Relaxed surfaces of B6AsSi (P-1)

Miller indices refer to the conventional cell with roughly a = 5.3 Å, b = 5.3 Å, c = 13.2 Å, alpha = 82.5°, beta = 82.5°, gamma = 71.0°. A slab's termination, or an adsorbate's site, needn't be the most stable one. Unless it was free, the lattice is the bulk crystal's, which may come from another functional.

A (001) slab (4 As, 24 B and 4 Si atoms), relaxed in r2SCAN+rVV10:
32
Lattice="5.256 0 0 -1.7147 5.0171 0 0 0 24.7575" pbc="T T F"
Si 1.637 2.536 6.642
Si 0.325 0.693 7.266
As 3.394 1.332 7.892
B 0.775 3.199 8.47
B -0.714 4.316 8.555
B -0.829 2.654 9.07
B 0.856 4.891 9.064
B 0.677 2.104 9.913
B 1.804 3.667 9.906
B 1.081 0.386 10.005
B 3.528 3.874 10.005
B -0.768 2.629 10.813
B 0.854 4.881 10.808
B 0.789 3.215 11.292
B -0.651 4.247 11.527
As 3.508 1.263 11.876
As 1.754 2.517 12.881
B -1.058 4.55 13.23
B 4.472 0.565 13.466
B 0.773 1.151 13.945
B 2.693 3.917 13.949
B 4.584 1.676 14.844
B -1.076 3.395 14.752
B 0.019 4.923 14.753
B 3.458 0.114 14.851
B 0.835 1.126 15.688
B 2.691 3.906 15.694
B -0.995 4.481 16.202
B 4.487 0.581 16.287
As 1.868 2.448 16.865
Si -0.32 3.087 17.491
Si 3.625 1.244 18.115
